Relaxed point defects in Ti4CN3 (Pm-3m)

Each is one defect in a periodic cell, named by the atoms that it adds and removes. Nearby atoms may have rearranged, and its site needn't be the most stable one. Unless it was free, the lattice is the bulk crystal's, which may come from another functional.

Cu in place of one Ti atom (C9CuN27Ti35), relaxed in r2SCAN:
72
Lattice="0 -4.254 -8.508 -8.508 0 4.254 -4.254 8.508 0" pbc="T T T"
Ti -4.252 -2.14 -6.374
C -2.122 -2.132 -6.386
N -4.255 -0.003 -6.382
Ti -2.134 -0.002 -6.394
C -6.376 2.133 -6.39
Ti -4.248 2.142 -6.405
Ti -6.352 4.255 -6.405
N -4.252 4.253 -6.302
Ti -6.396 -2.151 -4.26
N -4.251 -2.128 -4.253
Ti -2.114 -2.12 -4.256
N 0 -2.127 -4.254
N -8.507 -2.048 -4.256
N -6.381 -0.002 -4.262
N -2.126 0.001 -4.257
N -8.51 2.146 -4.262
Ti -6.366 2.135 -4.261
N -4.246 2.127 -4.256
Ti -2.127 2.127 -4.254
Ti -10.659 2.156 -4.255
N -10.556 4.256 -4.253
N -6.362 4.262 -4.256
Ti -4.271 0.017 -4.237
Ti -8.487 0.06 -4.234
Ti -8.448 4.234 -4.233
Ti -4.274 4.233 -4.194
Ti -8.509 -2.151 -2.156
C -6.387 -2.136 -2.132
Ti -4.254 -2.127 -2.127
N -8.516 -0.002 -2.146
Ti -6.389 -0.007 -2.142
N -4.252 -0.008 -2.127
Ti -2.103 -0.006 -2.112
C -10.644 2.132 -2.133
Ti -8.515 2.142 -2.135
C -6.381 2.127 -2.127
Ti -4.247 2.112 -2.119
C -2.118 2.122 -2.121
Ti -10.659 4.26 -2.142
N -8.51 4.262 -2.127
Ti -6.373 4.261 -2.112
N -4.246 4.256 -2.108
C -6.375 6.39 -2.122
Ti -4.253 6.405 -2.098
Ti -8.488 0.021 -0.06
N -6.4 -0.008 0.002
Ti -4.314 0.02 -0.021
N -2.206 -0.002 -0.001
Cu 0 0 0
N -8.516 2.127 0.002
Ti -6.396 2.119 0.007
N -4.252 2.108 0.008
Ti -2.103 2.098 0.001
Ti -8.491 4.237 -0.017
Ti -4.275 4.194 -0.02
N -10.636 4.253 0.003
N -6.381 4.256 0.008
N -2.127 4.254 0
N -4.255 6.302 0.002
Ti -10.648 6.374 0.002
N -8.511 6.382 -0.001
Ti -6.366 6.405 0.006
N -8.51 0.001 2.048
N -4.254 0 2.127
C -6.386 2.121 2.136
Ti -10.628 4.256 2.14
N -8.507 4.257 2.128
Ti -6.381 4.254 2.127
C -10.64 6.386 2.132
Ti -8.51 6.394 2.12
Ti -6.41 -0.001 2.151
Ti -8.514 2.112 2.151

Cu in place of one C atom (C8CuN27Ti36), relaxed in r2SCAN:
72
Lattice="0 -4.254 -8.508 -8.508 0 4.254 -4.254 8.508 0" pbc="T T T"
Ti -4.238 -2.128 -6.399
C -2.155 -2.13 -6.382
N -4.256 0.002 -6.378
Ti -2.143 0.014 -6.378
C -6.379 2.131 -6.378
Ti -4.267 2.119 -6.383
Ti -6.385 4.237 -6.379
N -4.265 4.242 -6.375
N -8.505 4.252 -6.378
Ti -6.382 -2.117 -4.418
N -8.518 -2.13 -4.267
N -4.243 -2.126 -4.262
Ti -2.124 -2.125 -4.253
N -10.629 -0.004 -4.252
N -6.382 0.017 -4.267
Ti -10.629 2.109 -4.265
N -8.501 2.13 -4.252
Ti -6.378 2.137 -4.271
N -4.251 2.129 -4.253
N -10.629 4.247 -4.26
N -6.38 4.257 -4.257
Ti -4.218 4.295 -4.274
N -0.004 -2.123 -4.243
Ti -8.482 -0.032 -4.214
Ti -4.284 -0.037 -4.232
N -2.122 0.001 -4.249
Ti -2.123 2.121 -4.234
Ti -12.719 4.278 -4.22
Ti -8.545 4.297 -4.211
Ti -8.67 -2.129 -2.133
Cu -6.378 -2.125 -2.126
N -8.514 0.009 -2.124
N -4.236 0.016 -2.131
Ti -2.116 0.021 -2.127
Ti -6.37 0.168 -2.13
C -10.634 2.098 -2.12
Ti -8.505 2.128 -2.126
Ti -4.234 2.14 -2.123
C -2.122 2.127 -2.128
C -6.375 2.16 -2.131
Ti -10.639 4.09 -2.121
N -8.496 4.249 -2.127
Ti -6.359 4.244 -2.128
N -4.245 4.256 -2.128
Ti -8.339 6.388 -2.118
C -6.347 6.388 -2.123
Ti -4.262 6.385 -2.106
Ti -8.463 -0.039 -0.04
N -6.378 0.011 0.009
Ti -4.29 -0.018 -0.031
N -2.123 0.002 0.001
N -8.509 2.126 0
Ti -6.38 2.148 0.013
N -4.251 2.127 -0.005
Ti -2.134 2.133 -0.016
N -10.626 4.242 0.015
Ti -8.525 4.288 -0.038
N -6.38 4.262 0.001
Ti -4.252 4.255 0.001
N -8.491 6.388 0.016
Ti -6.367 6.38 0.018
N -4.25 6.385 0.007
Ti -10.627 6.376 0.167
N -8.504 0.006 2.126
Ti -6.377 0.002 2.129
Ti -8.523 2.128 2.121
C -6.383 2.131 2.097
Ti -10.634 4.239 2.139
N -8.505 4.256 2.128
Ti -6.374 4.273 2.117
Ti -8.486 6.384 2.136
C -10.626 6.38 2.159

Cu in place of one N atom (C9CuN26Ti36), relaxed in r2SCAN:
72
Lattice="0 -4.254 -8.508 -8.508 0 4.254 -4.254 8.508 0" pbc="T T T"
Ti -4.267 -2.147 -6.368
C -2.128 -2.127 -6.381
N -4.254 0 -6.381
Ti -2.122 -0.002 -6.359
C -6.38 2.127 -6.381
Ti -4.241 2.147 -6.393
Ti -6.381 4.254 -6.381
N -4.264 4.254 -6.366
N -8.522 -2.114 -4.254
N -4.238 -2.106 -4.255
Ti -2.112 -2.106 -4.257
Ti -6.38 -1.942 -4.258
Ti -8.508 0 -4.254
N -6.374 0.042 -4.254
Ti -4.232 0.003 -4.262
N -2.129 0.002 -4.254
N -8.494 2.114 -4.254
Ti -6.368 2.109 -4.255
N -4.246 2.126 -4.251
Ti -2.116 2.108 -4.252
Cu -10.635 4.254 -4.254
Ti -8.323 4.264 -4.253
Ti -10.636 1.942 -4.25
N -6.335 4.256 -4.248
Ti -4.28 4.261 -4.247
Ti -8.497 -2.151 -2.151
Ti -8.516 2.147 -2.152
C -6.38 -2.128 -2.128
Ti -4.265 -2.136 -2.148
N -8.509 0.001 -2.125
Ti -6.392 0.006 -2.105
N -4.256 0.003 -2.133
Ti -2.135 -0.001 -2.145
C -10.635 2.126 -2.125
C -6.378 2.129 -2.127
Ti -4.254 2.127 -2.127
C -2.13 2.125 -2.127
N -8.489 4.255 -2.107
Ti -6.373 4.255 -2.109
N -4.252 4.251 -2.121
C -6.381 6.381 -2.127
Ti -4.243 6.39 -2.106
Ti -10.625 4.252 -1.941
N -8.504 -2.123 -0.001
Ti -8.537 -0.002 -0.006
N -6.384 0.003 -0.042
Ti -4.228 -0.007 -0.007
N -2.173 -0.002 -0.006
Ti -0.185 -0.01 -0.001
N -8.508 2.127 0
Ti -6.392 2.146 -0.002
N -4.262 2.128 -0.003
Ti -2.14 2.145 0.001
N -2.134 4.212 0
N -10.631 4.251 0.042
Ti -8.479 4.256 0.006
N -6.379 4.252 0
Ti -4.276 4.251 0.008
Ti -10.635 6.381 0
N -8.512 6.377 0.001
Ti -6.396 6.36 0.003
N -4.27 6.36 0.001
Ti -6.391 0.002 1.941
N -8.527 -0.001 2.107
N -4.244 0 2.112
C -6.381 2.128 2.125
Ti -10.624 4.248 2.105
N -8.507 4.253 2.125
Ti -6.386 4.256 2.105
C -10.636 6.382 2.128
Ti -8.5 2.107 2.152
Ti -8.519 6.405 2.151

Co in place of one Ti atom (C9CoN27Ti35, net moment 2.5 μB), relaxed in r2SCAN:
72
Lattice="0 -4.254 -8.508 -8.508 0 4.254 -4.254 8.508 0" pbc="T T T"
N -4.25 -4.252 -6.38
Ti -4.248 -2.136 -6.372
C -2.118 -2.131 -6.385
Ti -6.378 0.002 -6.38
N -4.252 0.001 -6.381
Ti -2.131 0 -6.39
C -6.372 2.135 -6.389
Ti -4.246 2.145 -6.403
Ti -6.35 4.257 -6.405
N -4.249 4.255 -6.324
Co -8.505 -4.253 -4.252
N -8.503 -2.069 -4.254
Ti -6.394 -2.149 -4.258
N -4.25 -2.126 -4.252
Ti -2.113 -2.118 -4.255
N -10.631 0.002 -4.253
N -6.378 -0.002 -4.26
N -2.122 0.003 -4.253
N -8.509 2.142 -4.259
Ti -6.364 2.135 -4.259
N -4.243 2.13 -4.257
Ti -10.657 2.157 -4.254
N -10.576 4.257 -4.252
N -6.364 4.263 -4.257
Ti -4.268 0.019 -4.235
Ti -8.484 0.058 -4.23
Ti -8.449 4.233 -4.233
Ti -4.273 4.236 -4.198
Ti -8.506 -2.151 -2.154
C -6.384 -2.134 -2.131
Ti -4.25 -2.125 -2.126
N -8.511 -0.003 -2.139
Ti -6.383 -0.005 -2.139
N -4.246 -0.005 -2.125
Ti -2.1 -0.003 -2.11
C -10.64 2.134 -2.132
Ti -8.511 2.142 -2.132
C -6.378 2.129 -2.126
Ti -4.244 2.116 -2.12
C -2.114 2.124 -2.12
Ti -10.655 4.261 -2.142
N -8.509 4.263 -2.127
Ti -6.372 4.262 -2.112
N -4.244 4.261 -2.113
C -6.371 6.392 -2.121
Ti -4.25 6.408 -2.099
Ti -8.482 0.022 -0.055
N -8.504 -2.125 0.001
N -6.391 -0.005 0.006
Ti -4.306 0.025 -0.019
N -2.18 0.001 0
Ti -10.632 2.129 0.002
N -8.512 2.128 0.006
Ti -6.391 2.123 0.008
N -4.246 2.116 0.008
Ti -2.098 2.102 0.002
Ti -8.487 4.239 -0.016
Ti -4.271 4.2 -0.021
N -10.633 4.255 0.002
N -6.377 4.26 0.008
N -4.251 6.327 0.002
Ti -10.642 6.376 0.004
N -8.505 6.384 0
Ti -6.362 6.406 0.006
N -8.505 0.003 2.072
C -6.382 2.123 2.137
Ti -10.624 4.258 2.139
N -8.503 4.257 2.13
C -10.637 6.389 2.134
Ti -8.506 6.394 2.121
Ti -6.405 0.001 2.154
Ti -8.509 2.113 2.152

Co in place of one C atom (C8CoN27Ti36), relaxed in r2SCAN:
72
Lattice="0 -4.254 -8.508 -8.508 0 4.254 -4.254 8.508 0" pbc="T T T"
Ti -4.248 -2.129 -6.4
C -2.141 -2.132 -6.383
N -4.258 -0.002 -6.381
Ti -2.146 0.006 -6.379
C -6.384 2.13 -6.378
Ti -4.268 2.117 -6.383
Ti -6.39 4.241 -6.379
N -4.276 4.233 -6.377
Ti -6.386 -2.121 -4.355
N -8.529 -2.131 -4.276
N -4.238 -2.127 -4.273
Ti -2.127 -2.127 -4.254
N -6.385 0.022 -4.275
N -2.126 0 -4.252
Ti -10.633 2.108 -4.26
N -8.506 2.128 -4.254
Ti -6.383 2.136 -4.267
N -4.254 2.127 -4.254
N -10.635 4.235 -4.27
N -6.382 4.254 -4.256
Ti -4.22 4.294 -4.278
Ti -8.484 -0.034 -4.214
Ti -4.288 -0.04 -4.23
Ti -2.125 2.118 -4.241
Ti -12.722 4.278 -4.22
Ti -8.549 4.295 -4.213
N -4.27 6.381 -4.235
Ti -8.609 -2.132 -2.133
Co -6.381 -2.127 -2.127
N -8.527 0.016 -2.127
N -4.232 0.021 -2.131
Ti -2.118 0.013 -2.129
Ti -6.375 0.101 -2.132
C -10.637 2.113 -2.122
Ti -8.508 2.127 -2.127
C -6.379 2.141 -2.132
Ti -4.24 2.137 -2.125
C -2.124 2.124 -2.13
Ti -10.641 4.153 -2.122
N -8.489 4.238 -2.127
Ti -6.362 4.248 -2.129
N -4.25 4.256 -2.127
Ti -8.407 6.386 -2.121
C -6.367 6.386 -2.125
Ti -4.26 6.383 -2.108
Ti -8.467 -0.041 -0.041
N -6.381 0.019 0.016
Ti -4.294 -0.024 -0.034
N -2.127 0 0
N -8.51 2.126 0
Ti -6.383 2.146 0.006
N -4.256 2.127 -0.004
Ti -2.137 2.129 -0.014
N -10.631 4.232 0.021
Ti -8.532 4.288 -0.04
N -6.381 4.258 -0.002
Ti -4.254 4.254 0
N -2.127 4.25 0.002
N -8.487 6.385 0.022
Ti -6.371 6.379 0.014
N -4.252 6.381 0.004
Ti -10.63 6.375 0.101
N -8.508 0.002 2.126
Ti -6.381 0 2.127
Ti -8.521 2.125 2.118
C -6.386 2.129 2.113
Ti -10.637 4.24 2.137
N -8.508 4.254 2.127
Ti -6.379 4.268 2.117
C -10.63 6.379 2.141
Ti -8.495 6.383 2.136
N -8.508 8.506 2.128

Co in place of one N atom (C9CoN26Ti36), relaxed in r2SCAN:
72
Lattice="0 -4.254 -8.508 -8.508 0 4.254 -4.254 8.508 0" pbc="T T T"
Ti -4.265 -2.14 -6.373
C -2.128 -2.127 -6.381
N -4.254 0 -6.381
Ti -2.126 -0.003 -6.364
C -6.38 2.127 -6.381
Ti -4.243 2.14 -6.389
Ti -6.381 4.254 -6.381
N -4.274 4.253 -6.354
N -8.531 -2.104 -4.255
N -4.231 -2.099 -4.254
Ti -2.117 -2.115 -4.257
Ti -6.377 -2.011 -4.26
Ti -8.508 0 -4.254
N -6.379 0.024 -4.257
Ti -4.237 0.007 -4.253
N -2.126 -0.002 -4.253
N -8.485 2.104 -4.253
Ti -6.369 2.123 -4.255
N -4.251 2.129 -4.251
Ti -2.124 2.11 -4.251
Co -10.635 4.254 -4.254
Ti -8.416 4.258 -4.251
N -6.363 4.257 -4.251
Ti -10.639 2.011 -4.248
Ti -4.263 4.257 -4.242
Ti -8.496 -2.142 -2.143
C -6.379 -2.113 -2.115
Ti -4.267 -2.134 -2.14
N -8.509 0 -2.126
Ti -6.386 0.005 -2.116
N -4.256 0.003 -2.13
Ti -2.134 -0.003 -2.14
C -10.636 2.111 -2.112
Ti -8.517 2.139 -2.142
C -6.379 2.129 -2.129
Ti -4.254 2.127 -2.127
C -2.129 2.125 -2.125
N -8.484 4.254 -2.098
Ti -6.374 4.257 -2.114
N -4.252 4.251 -2.124
C -6.381 6.381 -2.127
Ti -4.241 6.388 -2.114
Ti -10.63 4.253 -2.008
N -8.507 -2.125 0
Ti -8.527 -0.002 -0.006
N -6.385 0.004 -0.023
Ti -4.245 -0.003 -0.012
N -2.145 -0.003 -0.003
Ti -0.092 -0.004 -0.003
N -8.508 2.127 0
Ti -6.384 2.144 -0.003
N -4.257 2.125 -0.003
Ti -2.139 2.131 0.001
N -10.631 4.25 0.023
Ti -4.271 4.247 -0.001
N -2.129 4.23 0.003
Ti -8.489 4.256 0.006
N -6.382 4.256 -0.001
Ti -10.635 6.381 0
N -8.509 6.379 0
Ti -6.391 6.369 0.003
N -4.277 6.353 0
Ti -6.386 0.001 2.008
N -8.532 0 2.098
N -4.234 0.001 2.1
Ti -8.499 2.115 2.142
C -6.38 2.143 2.112
Ti -10.63 4.249 2.116
N -8.507 4.254 2.126
Ti -6.382 4.257 2.11
C -10.637 6.367 2.115
Ti -8.519 6.396 2.143

Ru in place of one Ti atom (C9N27RuTi35), relaxed in r2SCAN:
72
Lattice="0 -4.254 -8.508 -8.508 0 4.254 -4.254 8.508 0" pbc="T T T"
Ti -4.26 -2.11 -6.384
C -2.157 -2.129 -6.383
Ti -6.4 -0.007 -6.368
N -4.246 -0.004 -6.382
Ti -2.091 -0.016 -6.382
C -6.382 2.127 -6.381
Ti -4.26 2.066 -6.395
N -4.255 4.221 -6.38
Ti -6.365 4.257 -6.366
N -8.508 -2.124 -4.287
N -4.254 -2.127 -4.254
Ti -2.102 -2.122 -4.26
Ti -8.51 0.01 -4.267
N -2.12 -0.009 -4.264
Ti -6.381 2.127 -4.254
N -4.255 2.128 -4.259
Ti -2.139 2.118 -4.267
Ti -8.508 4.25 -4.267
N -6.375 4.262 -4.259
Ti -6.406 -2.132 -4.248
N -10.625 -0.007 -4.246
N -6.387 -0.008 -4.249
Ti -4.253 0.004 -4.241
Ti -10.623 2.136 -4.241
N -8.507 2.126 -4.249
Ti -4.252 4.244 -4.241
N -10.642 4.263 -4.244
N -4.254 6.378 -4.221
Ru -8.508 -2.127 -2.127
C -6.351 -2.125 -2.125
N -8.507 0.033 -2.128
Ti -6.397 -0.003 -2.142
N -4.257 -0.004 -2.123
Ti -2.118 0.001 -2.135
C -10.635 2.127 -2.127
C -6.38 2.127 -2.127
Ti -4.256 2.132 -2.124
C -2.127 2.126 -2.127
Ti -8.502 2.188 -2.113
Ti -10.671 4.27 -2.126
N -8.516 4.258 -2.126
Ti -6.362 4.261 -2.14
N -4.251 4.255 -2.128
Ti -8.502 6.364 -2.124
C -6.389 6.382 -2.128
Ti -4.256 6.369 -2.071
Ti -8.505 -0.003 0.003
N -6.386 -0.006 -0.007
Ti -4.254 0 0
N -2.122 0.006 0.007
Ti -0.003 0.003 -0.003
N -8.509 2.127 -0.004
Ti -6.378 2.11 -0.013
N -4.248 2.125 0.001
Ti -2.108 2.111 0.004
Ti -4.252 4.245 -0.011
N -10.645 4.261 -0.008
Ti -8.51 4.263 0.011
N -6.381 4.254 0
Ti -10.654 6.397 -0.004
N -8.514 6.383 -0.001
Ti -6.384 6.398 0.013
N -4.253 6.381 0.004
N -8.508 0 2.127
Ti -6.39 -0.001 2.135
N -4.251 0.004 2.123
Ti -8.506 2.139 2.071
C -6.373 2.126 2.128
Ti -10.635 4.254 2.127
N -8.511 4.253 2.128
C -10.635 6.382 2.127
Ti -8.506 6.376 2.124

Ru in place of one C atom (C8N27RuTi36), relaxed in r2SCAN:
72
Lattice="0 -4.254 -8.508 -8.508 0 4.254 -4.254 8.508 0" pbc="T T T"
Ti -4.25 -2.132 -6.409
C -2.165 -2.137 -6.385
N -4.262 -0.004 -6.386
Ti -2.155 0.004 -6.376
C -6.384 2.13 -6.378
Ti -4.275 2.109 -6.379
Ti -6.401 4.234 -6.375
N -4.283 4.226 -6.379
Ti -6.389 -2.119 -4.423
N -8.536 -2.129 -4.283
N -4.237 -2.125 -4.279
Ti -2.127 -2.127 -4.254
N -6.383 0.029 -4.282
N -2.127 -0.004 -4.252
Ti -10.63 2.099 -4.258
N -8.506 2.127 -4.25
Ti -6.387 2.147 -4.274
N -4.254 2.127 -4.254
N -10.637 4.229 -4.271
N -6.381 4.258 -4.256
Ti -4.221 4.29 -4.278
Ti -8.484 -0.033 -4.218
Ti -4.287 -0.036 -4.23
Ti -2.121 2.107 -4.234
Ti -12.726 4.278 -4.221
Ti -8.546 4.292 -4.216
N -4.271 6.379 -4.229
Ti -8.677 -2.135 -2.135
Ru -6.381 -2.127 -2.127
N -8.533 0.017 -2.129
N -4.225 0.028 -2.129
Ti -2.107 0.02 -2.133
Ti -6.373 0.169 -2.135
C -10.639 2.089 -2.117
Ti -8.508 2.127 -2.127
Ti -4.233 2.145 -2.129
C -2.124 2.124 -2.13
C -6.377 2.165 -2.137
Ti -10.643 4.085 -2.119
N -8.483 4.237 -2.125
Ti -6.353 4.25 -2.132
N -4.246 4.258 -2.122
Ti -8.339 6.389 -2.119
C -6.343 6.391 -2.123
Ti -4.258 6.386 -2.099
Ti -8.47 -0.038 -0.038
N -6.379 0.025 0.017
Ti -4.29 -0.024 -0.033
N -2.127 0 0
N -8.51 2.127 -0.004
N -4.258 2.132 -0.008
Ti -2.145 2.125 -0.021
Ti -6.386 2.155 0.004
N -10.633 4.225 0.028
N -2.132 4.246 0.004
Ti -8.532 4.287 -0.036
N -6.376 4.262 -0.004
Ti -4.254 4.254 0
N -8.48 6.383 0.029
Ti -6.363 6.383 0.021
N -4.25 6.376 0.008
Ti -10.627 6.373 0.169
N -8.504 0.002 2.127
Ti -6.381 0 2.127
Ti -8.528 2.121 2.107
C -6.391 2.131 2.089
Ti -10.633 4.233 2.145
N -8.508 4.254 2.127
Ti -6.383 4.275 2.109
Ti -8.488 6.387 2.147
N -8.512 8.506 2.127
C -10.625 6.377 2.165

Ru in place of one N atom (C9N26RuTi36), relaxed in r2SCAN:
72
Lattice="0 -4.254 -8.508 -8.508 0 4.254 -4.254 8.508 0" pbc="T T T"
Ti -4.262 -2.135 -6.372
C -2.124 -2.128 -6.38
N -4.25 0.003 -6.38
Ti -2.114 -0.006 -6.352
C -6.376 2.132 -6.38
Ti -4.238 2.139 -6.388
Ti -6.377 4.255 -6.38
N -4.271 4.252 -6.347
N -8.531 -2.101 -4.256
N -4.224 -2.089 -4.253
Ti -2.103 -2.101 -4.257
Ti -6.373 -1.927 -4.262
Ti -8.505 0.002 -4.253
Ti -4.217 0.013 -4.258
N -2.125 0.001 -4.25
N -6.37 0.054 -4.259
N -8.479 2.105 -4.251
Ti -6.359 2.116 -4.255
Ti -8.341 4.268 -4.253
Ti -10.634 1.946 -4.248
N -4.242 2.134 -4.246
Ti -2.116 2.098 -4.243
Ru -10.635 4.266 -4.246
N -6.338 4.26 -4.248
Ti -4.273 4.266 -4.236
Ti -8.491 -2.144 -2.145
C -6.374 -2.11 -2.116
Ti -4.264 -2.132 -2.142
N -8.504 0.002 -2.131
Ti -6.387 0.014 -2.103
N -4.255 0.009 -2.134
Ti -2.136 -0.002 -2.148
C -10.632 2.11 -2.106
Ti -8.512 2.143 -2.141
C -6.373 2.134 -2.128
Ti -4.251 2.131 -2.125
C -2.128 2.124 -2.123
N -4.246 4.249 -2.117
N -8.477 4.255 -2.091
Ti -6.367 4.258 -2.104
C -6.378 6.382 -2.126
Ti -4.238 6.386 -2.112
Ti -10.619 4.249 -1.927
Ti -8.54 -0.011 -0.017
N -6.383 0.008 -0.045
Ti -4.228 -0.009 -0.015
N -2.167 -0.002 -0.004
Ti -0.166 -0.015 -0.003
N -8.504 2.128 0.002
N -4.258 2.124 -0.005
Ti -2.141 2.141 0.003
Ti -6.385 2.156 -0.006
Ti -4.281 4.247 0.007
N -2.13 4.211 0.007
Ti -8.469 4.267 0.02
N -6.375 4.256 -0.002
N -4.277 6.348 0
N -12.752 6.383 0.001
Ti -10.631 6.383 0
N -8.511 6.382 0.001
Ti -6.4 6.36 0.004
N -10.626 4.248 0.051
Ti -6.389 0.002 1.939
N -8.533 0.001 2.093
N -4.23 0.005 2.096
Ti -8.496 2.114 2.145
C -6.376 2.147 2.109
Ti -10.621 4.243 2.107
N -8.504 4.255 2.134
Ti -6.386 4.266 2.098
C -10.634 6.366 2.115
Ti -8.517 6.399 2.146

Li in place of one Ti atom (C9LiN27Ti35), relaxed in r2SCAN:
72
Lattice="0 -4.254 -8.508 -8.508 0 4.254 -4.254 8.508 0" pbc="T T T"
N -4.25 -4.252 -6.38
Ti -4.249 -2.141 -6.376
C -2.121 -2.128 -6.383
Ti -6.377 0.002 -6.38
N -4.25 0 -6.38
Ti -2.128 0 -6.396
C -6.375 2.132 -6.386
Ti -4.245 2.151 -6.411
Ti -6.341 4.257 -6.409
N -4.25 4.256 -6.333
Li -8.504 -4.252 -4.253
Ti -6.399 -2.157 -4.258
N -8.504 -2.078 -4.254
N -4.248 -2.126 -4.253
Ti -2.108 -2.121 -4.254
N -10.631 0.002 -4.253
N -6.379 -0.001 -4.26
N -2.123 0.002 -4.255
N -8.508 2.145 -4.26
Ti -6.362 2.14 -4.26
N -4.243 2.13 -4.256
Ti -10.661 2.165 -4.254
N -10.585 4.257 -4.253
N -6.361 4.263 -4.256
Ti -8.486 0.049 -4.236
Ti -4.267 0.018 -4.236
Ti -8.458 4.239 -4.234
Ti -4.267 4.237 -4.206
Ti -8.506 -2.154 -2.162
C -6.381 -2.131 -2.129
Ti -4.25 -2.125 -2.126
N -8.512 -0.002 -2.142
Ti -6.389 -0.005 -2.141
N -4.248 -0.005 -2.125
Ti -2.092 -0.003 -2.104
C -10.638 2.132 -2.129
Ti -8.512 2.144 -2.137
C -6.377 2.129 -2.126
Ti -4.243 2.114 -2.114
C -2.117 2.126 -2.122
Ti -10.663 4.261 -2.148
N -8.507 4.263 -2.127
Ti -6.366 4.263 -2.11
N -4.243 4.26 -2.109
C -6.374 6.389 -2.123
Ti -4.249 6.412 -2.089
N -8.505 -2.125 0.001
Ti -8.488 0.021 -0.046
N -6.394 -0.005 0.005
Ti -4.298 0.018 -0.018
N -2.17 0.001 0.001
Ti -10.632 2.129 0.001
N -8.512 2.128 0.004
Ti -6.393 2.118 0.008
N -4.247 2.112 0.008
Ti -2.094 2.092 0.002
Ti -8.488 4.24 -0.015
Ti -4.269 4.209 -0.015
N -10.632 4.256 0.004
N -6.376 4.259 0.009
N -4.251 6.336 0.002
Ti -10.648 6.379 0.003
N -8.507 6.384 0.001
Ti -6.355 6.415 0.007
N -8.506 0.002 2.081
C -6.38 2.126 2.135
Ti -10.627 4.258 2.144
N -8.505 4.258 2.129
C -10.634 6.386 2.131
Ti -8.506 6.399 2.124
Ti -6.414 0.001 2.158
Ti -8.51 2.107 2.16

Li in place of one C atom (C8LiN27Ti36), relaxed in r2SCAN:
72
Lattice="0 -4.254 -8.508 -8.508 0 4.254 -4.254 8.508 0" pbc="T T T"
Ti -4.234 -2.127 -6.396
C -2.138 -2.127 -6.382
Ti -6.373 0.019 -6.387
N -4.254 0.003 -6.376
Ti -2.139 0.018 -6.378
C -6.379 2.131 -6.378
Ti -4.267 2.122 -6.384
Ti -6.382 4.237 -6.378
N -4.259 4.249 -6.375
N -8.504 4.253 -6.378
Ti -6.381 -2.118 -4.404
N -8.512 -2.13 -4.261
N -4.247 -2.127 -4.257
Ti -2.123 -2.125 -4.253
N -10.628 -0.002 -4.253
N -6.382 0.01 -4.26
Ti -10.629 2.113 -4.269
N -8.501 2.131 -4.253
Ti -6.379 2.133 -4.271
N -4.251 2.129 -4.253
N -10.63 4.252 -4.256
N -6.38 4.256 -4.256
Ti -4.215 4.299 -4.276
N 0 -2.123 -4.249
Ti -8.48 -0.033 -4.21
Ti -4.286 -0.041 -4.228
N -2.121 0.002 -4.25
Ti -2.122 2.125 -4.234
Ti -12.715 4.28 -4.218
Ti -8.549 4.301 -4.208
Ti -8.656 -2.129 -2.133
Li -6.377 -2.125 -2.126
N -8.509 0.005 -2.124
N -4.242 0.009 -2.131
Ti -2.119 0.02 -2.127
Ti -6.371 0.153 -2.129
C -10.634 2.114 -2.124
Ti -8.505 2.129 -2.126
C -6.375 2.144 -2.128
Ti -4.234 2.136 -2.122
C -2.122 2.127 -2.128
Ti -10.638 4.105 -2.122
Ti -6.362 4.24 -2.128
N -8.501 4.253 -2.127
N -4.247 4.255 -2.13
Ti -8.353 6.386 -2.119
C -6.362 6.385 -2.123
Ti -4.267 6.385 -2.11
Ti -8.459 -0.043 -0.043
N -6.379 0.006 0.005
Ti -4.294 -0.022 -0.034
N -2.124 0.002 0.001
N -8.508 2.127 0.002
Ti -6.38 2.145 0.017
N -4.25 2.125 -0.002
Ti -2.131 2.133 -0.015
N -10.627 4.248 0.008
Ti -8.528 4.292 -0.042
N -6.381 4.259 0.002
Ti -4.251 4.256 0.001
N -8.497 6.388 0.01
Ti -6.37 6.379 0.018
N -4.251 6.387 0.005
Ti -10.628 6.376 0.152
N -8.505 0.005 2.126
Ti -6.377 0.002 2.128
Ti -8.523 2.127 2.124
C -6.379 2.131 2.113
Ti -10.636 4.239 2.136
N -8.505 4.256 2.128
C -10.63 6.381 2.143
Ti -8.486 6.385 2.132

Li in place of one N atom (C9LiN26Ti36), relaxed in r2SCAN:
72
Lattice="0 -4.254 -8.508 -8.508 0 4.254 -4.254 8.508 0" pbc="T T T"
Ti -4.268 -2.152 -6.366
C -2.128 -2.126 -6.382
N -4.254 0 -6.381
Ti -2.124 0.001 -6.36
C -6.38 2.126 -6.38
Ti -4.24 2.152 -6.396
Ti -6.381 4.254 -6.381
N -4.261 4.254 -6.373
N -8.517 -2.118 -4.254
N -4.243 -2.113 -4.255
Ti -2.116 -2.108 -4.258
Ti -6.381 -1.949 -4.257
Ti -8.508 0 -4.254
N -6.375 0.029 -4.251
Ti -4.234 -0.004 -4.265
N -2.129 0.002 -4.254
Ti -10.635 1.949 -4.251
N -8.499 2.118 -4.254
Ti -6.371 2.11 -4.255
N -4.247 2.124 -4.252
Li -10.635 4.254 -4.254
Ti -8.328 4.264 -4.255
Ti -4.277 4.262 -4.253
N -6.344 4.253 -4.248
Ti -8.495 -2.154 -2.154
Ti -4.267 -2.139 -2.151
Ti -8.518 2.149 -2.156
C -6.38 -2.135 -2.135
N -8.509 0.001 -2.125
Ti -6.39 0.003 -2.105
N -4.255 0.002 -2.132
Ti -2.132 0 -2.145
C -10.635 2.135 -2.134
C -6.379 2.127 -2.125
Ti -4.254 2.127 -2.127
C -2.129 2.127 -2.129
N -8.494 4.255 -2.115
Ti -6.376 4.254 -2.109
N -4.253 4.252 -2.122
C -6.381 6.381 -2.127
Ti -4.241 6.393 -2.103
Ti -10.625 4.253 -1.948
N -8.504 -2.123 -0.001
Ti -8.532 -0.003 -0.002
N -6.382 0.002 -0.031
Ti -4.231 -0.008 -0.001
N -2.164 0.001 -0.006
Ti -0.18 -0.01 0.001
Ti -10.624 2.109 -0.001
N -8.508 2.127 0
Ti -6.392 2.145 0.001
N -4.261 2.13 -0.002
Ti -2.137 2.144 0.001
N -2.133 4.225 -0.003
N -10.634 4.252 0.031
Ti -8.484 4.257 0.002
N -6.379 4.252 0
Ti -4.274 4.258 0.011
Ti -10.635 6.381 0
N -8.512 6.377 0.001
Ti -6.392 6.362 0.004
N -4.265 6.367 0.001
Ti -6.391 0.001 1.948
N -8.522 -0.001 2.115
N -4.247 0 2.119
C -6.381 2.119 2.134
Ti -10.626 4.251 2.105
N -8.507 4.253 2.125
Ti -6.384 4.253 2.106
C -10.636 6.389 2.135
Ti -8.498 2.105 2.156
Ti -8.521 6.408 2.154
